Relaxed structures from a DFT study of Si(nPr)(OMe)3 adsorbed on amorphous SiO2 with 2.1 OSiMe3 and 2.1 OH per nm²

They can include metastable forms and reference structures, such as a clean host or a free molecule. Learned potentials proposed many of the starting structures, and made any amorphous part.

A slab (C15H52O63Si33), relaxed in r2SCAN+rVV10 with the first 34 atoms held:
163
Lattice="12.0481 0 0 -0.1842 12.0409 0 0 0 38" pbc="T T F"
H 6.495 8.504 5
H 1.397 2.37 5.221
H 5.891 4.253 5.189
H 11.44 11.547 5.236
O 0.269 11.591 5.618
O 0.771 2.226 5.933
O 8.161 3.645 6.092
H 10.633 4.226 6.212
Si 6.606 3.958 6.436
Si 6.571 8.685 6.449
Si 0.771 0.764 6.654
O 7.192 10.182 6.744
H 2.94 4.14 6.884
Si 9.444 3.98 7.027
O 5.941 2.668 7.147
O 7.549 7.546 7.092
O 5.076 8.57 7.086
O 2.237 0.405 7.21
O 6.488 5.182 7.481
O 9.145 0.083 7.704
O 11.695 0.874 7.784
O 9.067 5.368 7.81
O 3.884 10.753 7.875
O 9.703 2.679 7.951
Si 7.654 6.183 7.968
Si 7.948 10.878 8
Si 3.326 0.06 8.346
Si 10.2 1.178 8.301
Si 4.285 9.267 8.312
O 8.806 9.659 8.647
O 2.967 8.441 8.835
O 6.863 11.426 9.101
O 5.329 9.28 9.562
O 2.308 11.819 9.685
Si 3.012 4.291 8.33
O 3.014 5.889 8.451
O 4.472 1.162 8.66
Si 5.364 2.514 8.663
O 4.382 3.743 8.991
O 1.804 3.587 9.155
O 7.32 6.445 9.523
Si 2.854 7.015 9.567
O 6.545 2.616 9.782
O 10.342 1.1 9.908
Si 9.182 9.483 10.223
O 1.413 6.767 10.274
O 10.641 10.061 10.536
O 11.749 3.251 10.589
O 4.144 7.018 10.565
Si 1.318 3.304 10.68
O 9.012 7.97 10.728
Si 7.078 11.497 10.704
O 9.045 3.169 10.794
Si 10.457 2.352 10.947
Si 4.98 8.383 10.907
Si 7.603 2.443 10.999
Si 7.674 7.072 10.963
Si 2.007 0.282 11.135
O 7.937 0.861 11.078
O 8.129 10.344 11.11
O 1.99 1.915 11.223
O 0.316 11.835 11.389
O 6.421 7.974 11.499
O 1.742 4.563 11.642
Si 1.195 6.102 11.745
O 5.809 11.325 11.691
Si 11.388 10.643 11.846
O 3.991 9.232 11.857
O 7.985 5.966 12.079
O 2.757 11.591 12.243
O 10.704 1.829 12.447
O 11.743 6.076 12.362
O 0.212 9.384 12.376
O 7.051 2.808 12.479
O 1.952 7.197 12.695
Si 3.374 10.257 12.941
O 10.342 11.29 12.93
H 7.741 10.064 13.089
Si 1.147 8.473 13.343
Si 5.923 11.305 13.345
Si 10.229 0.753 13.556
Si 8.36 6.135 13.661
Si 7.273 1.909 13.83
O 9.748 6.99 13.789
O 7.194 10.425 13.798
O 6.129 0.777 13.879
O 8.686 1.124 13.885
H 4.179 3.181 13.865
H 4.936 4.781 13.943
Si 11.279 6.5 13.882
O 2.292 9.482 13.87
O 4.553 10.698 13.937
H 1.912 0.84 13.97
O 8.719 4.698 14.281
O 7.169 6.938 14.391
O 0.126 7.787 14.394
C 4.468 3.992 14.54
H 8.048 4.144 14.714
H 1.574 2.373 14.763
O 11.013 0.903 14.942
C 1.754 1.309 14.942
O 11.536 5.298 14.907
H 3.552 4.404 14.971
H 7.423 7.643 15.026
O 7.031 2.854 15.123
H 11.869 10.223 15.094
H 9.795 8.833 15.379
H 2.687 1.207 15.5
H 9.032 10.428 15.547
H 5.004 8.682 15.575
Si 0.318 0.533 15.825
Si 5.62 3.404 15.874
C 9.178 9.456 16.023
H 1.301 10.396 16.037
C 0.264 10.723 15.956
O 7.919 8.802 16.212
H 4.852 1.085 16.334
H 10.258 2.936 16.332
H 2.469 8.058 16.306
H 6.606 5.611 16.414
H 1.522 3.794 16.591
Si 11.457 5.112 16.555
C 5.157 8.702 16.658
O 6.682 11.164 16.749
H 7.672 1.002 16.803
H 9.191 4.25 16.816
H 1.805 5.517 16.841
H 11.782 10.367 16.842
C 4.9 2.023 16.891
H 3.649 10.219 16.9
C 10.182 3.821 16.966
C 6.157 4.795 16.984
H 9.919 6.987 17.04
H 5.303 7.654 16.952
H 9.682 9.582 16.985
C 1.143 4.685 17.094
H 11.599 7.544 17.078
Si 6.729 9.569 17.069
H 3.889 2.289 17.214
C 10.934 6.719 17.344
C 2.744 8.304 17.335
C 7.706 0.082 17.385
C 3.922 9.269 17.37
H 8.56 11.784 17.434
H 5.289 5.195 17.517
C 0.146 1.168 17.565
H 0.212 2.249 17.66
H 6.874 4.449 17.733
H 5.495 1.845 17.789
H 3.002 7.37 17.842
H 1.861 8.718 17.827
H 11.246 0.846 18.004
H 10.259 3.506 18.01
H 0.95 0.728 18.164
H 1.211 4.52 18.173
H 7.358 0.279 18.402
H 10.935 6.621 18.434
H 4.163 9.504 18.413
H 8.032 7.604 18.733
O 7.104 9.47 18.664
C 7.328 8.222 19.3
H 6.391 7.665 19.416
H 7.744 8.412 20.289

A slab (C15H52O63Si33), relaxed in r2SCAN+rVV10 with the first 34 atoms held:
163
Lattice="12.0481 0 0 -0.1842 12.0409 0 0 0 38" pbc="T T F"
H 6.495 8.504 5
H 1.397 2.37 5.221
H 5.891 4.253 5.189
H 11.44 11.547 5.236
O 0.269 11.591 5.618
O 0.771 2.226 5.933
O 8.161 3.645 6.092
H 10.633 4.226 6.212
Si 6.606 3.958 6.436
Si 6.571 8.685 6.449
Si 0.771 0.764 6.654
O 7.192 10.182 6.744
H 2.94 4.14 6.884
Si 9.444 3.98 7.027
O 5.941 2.668 7.147
O 7.549 7.546 7.092
O 5.076 8.57 7.086
O 2.237 0.405 7.21
O 6.488 5.182 7.481
O 9.145 0.083 7.704
O 11.695 0.874 7.784
O 9.067 5.368 7.81
O 3.884 10.753 7.875
O 9.703 2.679 7.951
Si 7.654 6.183 7.968
Si 7.948 10.878 8
Si 3.326 0.06 8.346
Si 10.2 1.178 8.301
Si 4.285 9.267 8.312
O 8.806 9.659 8.647
O 2.967 8.441 8.835
O 6.863 11.426 9.101
O 5.329 9.28 9.562
O 2.308 11.819 9.685
Si 3.016 4.298 8.331
O 3.022 5.894 8.46
O 4.472 1.162 8.659
Si 5.364 2.513 8.664
O 4.384 3.743 8.991
O 1.805 3.606 9.16
O 7.318 6.448 9.522
Si 2.855 7.02 9.575
O 6.539 2.608 9.79
O 10.34 1.098 9.907
Si 9.197 9.475 10.213
O 1.41 6.783 10.278
O 10.668 10.041 10.483
O 11.737 3.265 10.561
O 4.139 7.027 10.579
Si 1.305 3.32 10.677
O 9.019 7.965 10.724
Si 7.099 11.482 10.703
O 9.041 3.169 10.781
Si 10.456 2.36 10.932
Si 4.979 8.392 10.915
Si 7.606 2.433 10.998
Si 7.679 7.072 10.963
Si 2.005 0.297 11.134
O 7.942 0.852 11.081
O 8.161 10.343 11.107
O 1.979 1.931 11.218
O 0.313 11.843 11.362
O 6.421 7.97 11.504
O 1.699 4.581 11.653
Si 1.168 6.125 11.748
O 5.842 11.278 11.697
Si 11.395 10.639 11.797
O 3.983 9.243 11.862
O 8.011 5.958 12.065
O 11.706 6.145 12.347
O 0.217 9.387 12.339
O 2.749 11.619 12.256
O 10.72 1.844 12.431
O 7.08 2.786 12.49
O 1.935 7.202 12.713
O 10.314 11.278 12.848
Si 3.365 10.279 12.944
H 7.833 10.072 13.24
Si 1.135 8.495 13.336
Si 5.943 11.261 13.345
Si 10.278 0.733 13.513
H 4.41 3.456 13.579
Si 8.366 6.071 13.655
Si 7.324 1.877 13.831
O 9.713 6.98 13.85
O 6.192 0.735 13.871
O 8.748 1.11 13.911
H 5.244 4.988 13.885
Si 11.264 6.543 13.884
O 2.268 9.512 13.866
O 7.171 10.361 13.878
O 4.55 10.714 13.93
O 8.774 4.62 14.221
C 4.661 4.19 14.35
O 7.1 6.756 14.37
O 0.097 7.841 14.392
H 4.447 7.456 14.505
H 8.123 4.098 14.718
H 3.719 4.625 14.695
O 11.188 0.817 14.831
O 11.596 5.327 14.864
O 7.05 2.806 15.129
H 7.181 7.351 15.144
H 10.685 9.693 15.19
H 1.463 11.125 15.471
H 3.082 7.423 15.643
C 4.17 7.477 15.56
H 4.321 1.251 15.68
Si 5.585 3.381 15.747
H 0.847 2.811 15.849
H 9.251 10.487 15.842
H 4.611 6.606 16.049
C 10.32 10.317 16.007
O 4.612 8.693 16.148
H 2.008 4.099 16.176
Si 11.262 11.915 16.179
C 1.043 11.634 16.339
C 4.593 1.976 16.449
H 1.759 0.54 16.463
H 9.839 3.346 16.478
C 1.071 3.649 16.513
Si 11.752 4.907 16.453
H 6.127 11.198 16.545
O 7.188 8.19 16.634
H 6.647 5.412 16.658
H 9.065 7.41 16.796
H 3.67 2.369 16.883
H 10.427 9.738 16.929
H 9.341 4.958 16.982
C 10.137 4.216 17.066
C 6.112 4.561 17.084
H 1.118 6.843 17.096
H 5.134 1.449 17.235
Si 5.809 8.885 17.215
H 1.261 11.014 17.214
H 11.465 7.213 17.34
C 0.168 6.426 17.437
H 1.232 3.258 17.521
C 8.252 7.713 17.457
C 5.984 10.701 17.511
H 9.768 1.074 17.552
C 10.815 0.791 17.671
H 5.263 4.952 17.65
H 6.779 4.056 17.788
H 7.407 1.141 17.9
H 11.387 1.7 17.859
H 5.019 11.07 17.884
H 8.073 10.823 18.044
H 10.208 3.913 18.114
H 7.922 6.863 18.057
H 8.615 8.5 18.121
H 0.266 6.187 18.5
C 7.105 11.095 18.48
H 10.891 0.157 18.559
O 5.537 8.054 18.605
H 3.459 8.155 18.718
C 7.29 0.543 18.808
H 6.348 0.837 19.278
C 4.346 8.23 19.355
H 7.016 10.519 19.408
H 8.103 0.807 19.487
H 4.333 9.203 19.858
H 4.301 7.448 20.113

A slab (C15H52O63Si33), relaxed in r2SCAN+rVV10 with the first 34 atoms held:
163
Lattice="12.0481 0 0 -0.1842 12.0409 0 0 0 38" pbc="T T F"
H 6.495 8.504 5
H 1.397 2.37 5.221
H 5.891 4.253 5.189
H 11.44 11.547 5.236
O 0.269 11.591 5.618
O 0.771 2.226 5.933
O 8.161 3.645 6.092
H 10.633 4.226 6.212
Si 6.606 3.958 6.436
Si 6.571 8.685 6.449
Si 0.771 0.764 6.654
O 7.192 10.182 6.744
H 2.94 4.14 6.884
Si 9.444 3.98 7.027
O 5.941 2.668 7.147
O 7.549 7.546 7.092
O 5.076 8.57 7.086
O 2.237 0.405 7.21
O 6.488 5.182 7.481
O 9.145 0.083 7.704
O 11.695 0.874 7.784
O 9.067 5.368 7.81
O 3.884 10.753 7.875
O 9.703 2.679 7.951
Si 7.654 6.183 7.968
Si 7.948 10.878 8
Si 3.326 0.06 8.346
Si 10.2 1.178 8.301
Si 4.285 9.267 8.312
O 8.806 9.659 8.647
O 2.967 8.441 8.835
O 6.863 11.426 9.101
O 5.329 9.28 9.562
O 2.308 11.819 9.685
Si 3.013 4.297 8.328
O 3.021 5.893 8.444
O 4.474 1.163 8.662
Si 5.365 2.517 8.672
O 4.38 3.746 8.989
O 1.8 3.603 9.154
O 7.327 6.432 9.534
Si 2.847 7.015 9.561
O 6.519 2.629 9.827
O 10.318 1.081 9.907
O 1.396 6.777 10.246
Si 9.201 9.474 10.212
O 11.726 3.238 10.542
O 10.682 10.021 10.467
O 4.133 7.018 10.565
Si 1.292 3.312 10.668
O 9.002 7.968 10.731
Si 7.099 11.478 10.7
O 9.036 3.163 10.788
Si 10.445 2.342 10.93
Si 4.96 8.389 10.903
Si 7.596 2.443 11.032
Si 7.661 7.077 10.974
Si 2.01 0.299 11.135
O 7.903 0.859 11.095
O 8.192 10.372 11.104
O 1.98 1.932 11.215
O 0.315 11.847 11.348
O 6.403 7.989 11.496
O 1.652 4.581 11.64
Si 1.128 6.128 11.715
O 5.843 11.235 11.688
O 3.947 9.239 11.831
Si 11.423 10.618 11.771
O 7.942 6.02 12.151
O 11.659 6.188 12.287
O 0.274 9.381 12.282
O 2.748 11.618 12.266
O 10.714 1.823 12.427
O 7.147 2.792 12.559
O 1.919 7.183 12.682
H 3.954 5.521 12.799
Si 3.357 10.262 12.933
O 10.356 11.232 12.851
Si 1.14 8.478 13.312
Si 5.949 11.209 13.331
H 8.002 10.326 13.401
Si 10.316 0.691 13.506
H 5.442 5.011 13.588
Si 8.233 6.332 13.742
O 6.22 0.684 13.842
C 4.38 5.215 13.754
Si 11.219 6.573 13.832
O 9.691 7.058 13.816
O 7.147 10.233 13.841
O 8.762 0.974 13.874
Si 7.37 1.814 13.855
O 2.273 9.486 13.863
O 4.566 10.645 13.922
H 3.91 4.27 14.046
H 7.061 8.249 14.144
O 7.119 7.311 14.377
O 0.075 7.854 14.351
H 4.631 7.224 14.461
O 8.382 4.986 14.59
O 11.224 0.814 14.818
H 7.706 4.332 14.814
O 11.521 5.331 14.781
C 4.209 6.284 14.826
H 3.143 6.472 14.996
O 7.158 2.66 15.211
H 10.727 9.726 15.307
H 1.492 11.065 15.45
H 0.803 2.771 15.584
H 2.048 4.021 15.613
H 4.353 1.361 15.681
H 5.773 5.286 15.91
H 9.316 10.571 15.953
C 4.88 5.876 16.147
H 3.256 8.918 16.105
C 10.382 10.383 16.109
H 4.22 3.044 16.203
C 1.19 3.616 16.159
Si 11.351 11.971 16.199
H 1.869 0.568 16.29
Si 11.945 4.939 16.336
C 1.132 11.666 16.285
H 6.428 11.677 16.435
C 4.633 2.07 16.464
H 9.938 3.55 16.628
H 8.839 7.64 16.615
H 4.038 10.413 16.627
Si 6.478 2.124 16.667
H 4.223 5.21 16.717
H 1.514 6.791 16.714
O 5.217 8.749 16.788
H 7.672 8.958 16.829
C 3.931 9.35 16.848
H 8.183 0.32 16.858
C 7.109 0.405 17.032
H 10.479 9.829 17.047
H 1.556 3.246 17.12
C 10.396 4.369 17.186
H 9.663 5.179 17.225
C 0.605 6.43 17.202
H -0.109 7.257 17.226
H 1.382 11.129 17.205
Si 5.485 7.211 17.29
C 8.091 8.061 17.291
H 4.16 1.746 17.396
H 9.985 1.259 17.639
O 7.09 7.093 17.551
C 11.022 0.924 17.685
H 6.967 4.358 17.661
H 11.651 1.808 17.799
H 3.483 9.232 17.84
C 7.027 3.315 17.979
H 6.931 0.163 18.084
H 10.584 4.031 18.208
H 0.865 6.179 18.234
H 8.578 8.338 18.231
H 8.062 3.128 18.273
H 11.135 0.316 18.587
O 4.708 6.948 18.713
H 6.402 3.204 18.869
H 5.04 8.749 19.716
C 5.077 7.666 19.88
H 6.089 7.398 20.197
H 4.376 7.41 20.675

A slab (C15H52O63Si33), relaxed in r2SCAN+rVV10 with the first 34 atoms held:
163
Lattice="12.0481 0 0 -0.1842 12.0409 0 0 0 38" pbc="T T F"
H 6.495 8.504 5
H 1.397 2.37 5.221
H 5.891 4.253 5.189
H 11.44 11.547 5.236
O 0.269 11.591 5.618
O 0.771 2.226 5.933
O 8.161 3.645 6.092
H 10.633 4.226 6.212
Si 6.606 3.958 6.436
Si 6.571 8.685 6.449
Si 0.771 0.764 6.654
O 7.192 10.182 6.744
H 2.94 4.14 6.884
Si 9.444 3.98 7.027
O 5.941 2.668 7.147
O 7.549 7.546 7.092
O 5.076 8.57 7.086
O 2.237 0.405 7.21
O 6.488 5.182 7.481
O 9.145 0.083 7.704
O 11.695 0.874 7.784
O 9.067 5.368 7.81
O 3.884 10.753 7.875
O 9.703 2.679 7.951
Si 7.654 6.183 7.968
Si 7.948 10.878 8
Si 3.326 0.06 8.346
Si 10.2 1.178 8.301
Si 4.285 9.267 8.312
O 8.806 9.659 8.647
O 2.967 8.441 8.835
O 6.863 11.426 9.101
O 5.329 9.28 9.562
O 2.308 11.819 9.685
Si 3.011 4.296 8.332
O 3.016 5.893 8.459
O 4.472 1.162 8.659
Si 5.363 2.514 8.663
O 4.379 3.742 8.99
O 1.799 3.607 9.161
O 7.323 6.454 9.525
Si 2.857 7.02 9.573
O 6.541 2.614 9.784
O 10.342 1.104 9.907
Si 9.197 9.476 10.211
O 1.417 6.791 10.286
O 10.676 10.033 10.457
O 11.734 3.271 10.574
O 4.144 7.024 10.574
Si 1.302 3.323 10.681
O 9.019 7.969 10.734
Si 7.095 11.483 10.703
O 9.036 3.164 10.806
Si 10.455 2.358 10.943
Si 4.981 8.389 10.913
Si 7.596 2.43 11.002
Si 7.685 7.07 10.97
Si 2.01 0.301 11.133
O 7.942 0.852 11.065
O 8.161 10.345 11.104
O 1.978 1.933 11.218
O 0.321 11.837 11.359
O 6.417 7.957 11.518
O 1.706 4.583 11.653
O 5.839 11.286 11.702
Si 1.177 6.128 11.753
Si 11.404 10.626 11.77
O 3.977 9.239 11.857
O 8.026 5.956 12.067
O 11.712 6.154 12.341
O 0.232 9.377 12.308
O 2.762 11.626 12.254
O 10.738 1.821 12.432
O 7.033 2.762 12.484
O 1.941 7.202 12.729
O 10.305 11.25 12.807
Si 3.362 10.278 12.936
H 7.877 10.162 13.211
Si 1.13 8.498 13.332
Si 5.942 11.256 13.353
Si 10.258 0.698 13.483
Si 8.445 5.904 13.641
O 8.719 1.058 13.839
Si 7.313 1.863 13.827
O 7.168 10.331 13.844
O 6.171 0.726 13.893
H 4.295 3.239 13.885
Si 11.291 6.526 13.891
O 9.722 6.895 13.887
O 2.255 9.527 13.867
O 4.554 10.678 13.936
O 8.937 4.405 13.99
H 5.135 4.791 14.039
H 4.88 7.656 14.253
O 0.078 7.862 14.383
C 4.615 4.008 14.594
O 7.204 6.306 14.574
H 8.417 3.97 14.684
O 11.12 0.737 14.835
O 11.707 5.316 14.846
H 3.712 4.447 15.026
H 7.024 7.145 15.034
O 7.136 2.777 15.147
H 10.481 9.673 15.072
C 4.675 7.689 15.323
H 3.838 8.364 15.503
H 8.963 10.405 15.602
H 4.42 6.686 15.67
H 0.456 2.579 15.806
H 4.501 1.122 15.93
Si 5.713 3.278 15.91
C 10.01 10.246 15.872
H 1.113 10.9 15.905
O 5.862 8.148 15.989
H 1.903 3.558 16.057
Si 10.905 11.841 16.214
H 3.558 10.74 16.283
C 0.901 3.35 16.44
Si 11.891 4.876 16.429
H 9.755 3.658 16.638
C 4.894 1.8 16.689
H 6.782 5.328 16.747
C 0.624 11.503 16.675
H 1.38 0.386 16.791
H 10.03 9.619 16.768
H 1.675 6.467 16.922
H 9.526 5.373 16.982
C 10.201 4.525 17.131
H 8.647 7.58 17.106
H 9.198 1.04 17.206
C 6.242 4.498 17.203
H 5.583 1.231 17.319
H 4.058 2.126 17.316
C 0.68 6.278 17.334
H 0.108 7.205 17.253
C 3.699 10.5 17.338
C 10.2 0.756 17.541
H 1.007 2.945 17.45
Si 5.754 8.746 17.514
H 3.058 9.65 17.597
O 5.069 10.223 17.599
H 0.681 10.948 17.616
H 5.381 4.915 17.732
H 10.734 1.668 17.812
H 6.895 4.022 17.94
H 7.917 9.81 17.865
H 3.402 11.361 17.936
H 10.24 4.315 18.203
C 8.343 7.698 18.153
O 4.791 7.658 18.281
C 7.427 8.919 18.272
H 10.088 0.15 18.445
H 0.797 6.047 18.397
H 7.79 6.788 18.409
H 10.163 8.692 18.807
H 10.225 6.932 18.937
C 9.575 7.801 19.044
H 7.251 9.146 19.333
C 4.326 7.843 19.607
H 3.38 7.312 19.719
H 4.162 8.901 19.838
H 9.282 7.876 20.095
H 5.043 7.435 20.326

A slab (C9H36O60Si32), relaxed in r2SCAN+rVV10 with the first 34 atoms held:
137
Lattice="12.0481 0 0 -0.1842 12.0409 0 0 0 31" pbc="T T F"
H 6.495 8.504 5
H 1.397 2.37 5.221
H 5.891 4.253 5.189
H 11.44 11.547 5.236
O 0.269 11.591 5.618
O 0.771 2.226 5.933
O 8.161 3.645 6.092
H 10.633 4.226 6.212
Si 6.606 3.958 6.436
Si 6.571 8.685 6.449
Si 0.771 0.764 6.654
O 7.192 10.182 6.744
H 2.94 4.14 6.884
Si 9.444 3.98 7.027
O 5.941 2.668 7.147
O 7.549 7.546 7.092
O 5.076 8.57 7.086
O 2.237 0.405 7.21
O 6.488 5.182 7.481
O 9.145 0.083 7.704
O 11.695 0.874 7.784
O 9.067 5.368 7.81
O 3.884 10.753 7.875
O 9.703 2.679 7.951
Si 7.654 6.183 7.968
Si 7.948 10.878 8
Si 3.326 0.06 8.346
Si 10.2 1.178 8.301
Si 4.285 9.267 8.312
O 8.806 9.659 8.647
O 2.967 8.441 8.835
O 6.863 11.426 9.101
O 5.329 9.28 9.562
O 2.308 11.819 9.685
Si 3.018 4.295 8.329
O 3.019 5.892 8.448
O 4.47 1.163 8.66
Si 5.363 2.514 8.663
O 4.388 3.747 8.99
O 1.813 3.59 9.156
O 7.323 6.433 9.53
Si 2.849 7.015 9.565
O 6.539 2.608 9.787
O 10.339 1.096 9.907
Si 9.2 9.48 10.217
O 1.401 6.768 10.258
O 11.743 3.259 10.549
O 10.668 10.041 10.519
O 4.137 7.018 10.567
Si 1.311 3.31 10.674
O 9.011 7.968 10.716
Si 7.099 11.484 10.701
O 9.039 3.174 10.768
Si 10.455 2.366 10.923
Si 4.967 8.388 10.905
Si 7.606 2.437 10.993
Si 7.67 7.08 10.964
Si 2.013 0.285 11.143
O 7.935 0.855 11.083
O 8.171 10.358 11.106
O 1.978 1.919 11.223
O 0.325 11.825 11.395
O 6.412 7.987 11.494
O 1.706 4.574 11.641
Si 1.163 6.116 11.733
O 5.841 11.272 11.694
O 3.968 9.238 11.843
Si 11.388 10.638 11.839
O 7.966 6.022 12.131
O 11.706 6.122 12.338
O 2.765 11.607 12.265
O 10.708 1.864 12.427
O 0.185 9.384 12.411
O 7.086 2.796 12.486
O 1.939 7.202 12.676
Si 3.366 10.253 12.948
O 10.311 11.306 12.887
Si 5.95 11.231 13.338
Si 1.139 8.464 13.354
H 7.996 10.322 13.364
Si 10.278 0.776 13.534
H 4.622 4.207 13.608
H 4.132 2.514 13.742
Si 8.28 6.319 13.717
Si 7.307 1.886 13.83
O 9.727 7.068 13.795
O 7.155 10.259 13.835
O 6.216 0.701 13.864
O 8.738 1.132 13.918
Si 11.238 6.522 13.87
O 2.28 9.48 13.874
O 4.575 10.651 13.932
H 7.043 8.177 14.147
C 4.268 3.442 14.303
O 7.138 7.246 14.388
O 0.139 7.76 14.408
O 8.471 4.956 14.524
H 3.283 3.753 14.661
H 7.793 4.299 14.747
H 1.651 11.889 14.689
O 11.445 5.271 14.84
O 11.167 0.917 14.854
O 6.969 2.837 15.092
H 11.014 9.831 15.098
C 1.633 0.021 15.747
Si 5.444 3.22 15.729
H 2.056 0.996 16.003
H 5.979 5.629 16.029
C 10.892 10.357 16.044
Si 11.849 0.007 16.07
H 1.191 3.21 16.086
H 9.818 10.439 16.237
H 4.774 0.904 16.283
H 1.987 11.303 16.316
H 10.01 3.019 16.352
H 1.95 4.771 16.422
Si 11.543 4.961 16.468
C 1.133 4.104 16.712
C 5.683 4.798 16.674
C 4.928 1.827 16.844
H 11.318 9.723 16.825
H 9.182 4.473 16.907
C 10.108 3.903 16.985
H 4.751 5.079 17.17
H 10.594 7.139 17.16
H 0.309 7.206 17.151
H 3.991 2.073 17.35
H 6.447 4.682 17.447
C 11.501 6.576 17.398
H 5.682 1.64 17.613
C 11.483 0.792 17.715
H 11.911 1.79 17.799
H 1.295 3.808 17.751
H 10.41 0.865 17.899
H 10.225 3.572 18.02
H 11.916 0.174 18.507
H 11.505 6.399 18.477

The free adsorbate (C6H16O3Si), relaxed in r2SCAN+rVV10:
26
C6H16O3Si
Si 0.476 0.11 -0.323
C -3.597 -0.966 -0.161
C -2.295 -0.241 0.153
C -1.117 -0.752 -0.683
H -4.424 -0.589 0.443
H -3.866 -0.842 -1.212
H -3.503 -2.038 0.03
H -2.42 0.832 -0.018
H -2.063 -0.35 1.218
H -0.978 -1.828 -0.525
H -1.336 -0.639 -1.751
C 1.163 -1.13 1.95
O 0.887 0.082 1.267
H 0.253 -1.724 2.084
H 1.564 -0.885 2.933
H 1.897 -1.736 1.409
C 2.958 -0.166 -1.279
O 1.627 -0.65 -1.203
H 3.576 -0.934 -1.744
H 3.008 0.74 -1.89
H 3.364 0.056 -0.286
C 0.996 2.77 -0.05
O 0.341 1.689 -0.694
H 1 2.641 1.034
H 2.029 2.863 -0.398
H 0.462 3.686 -0.301
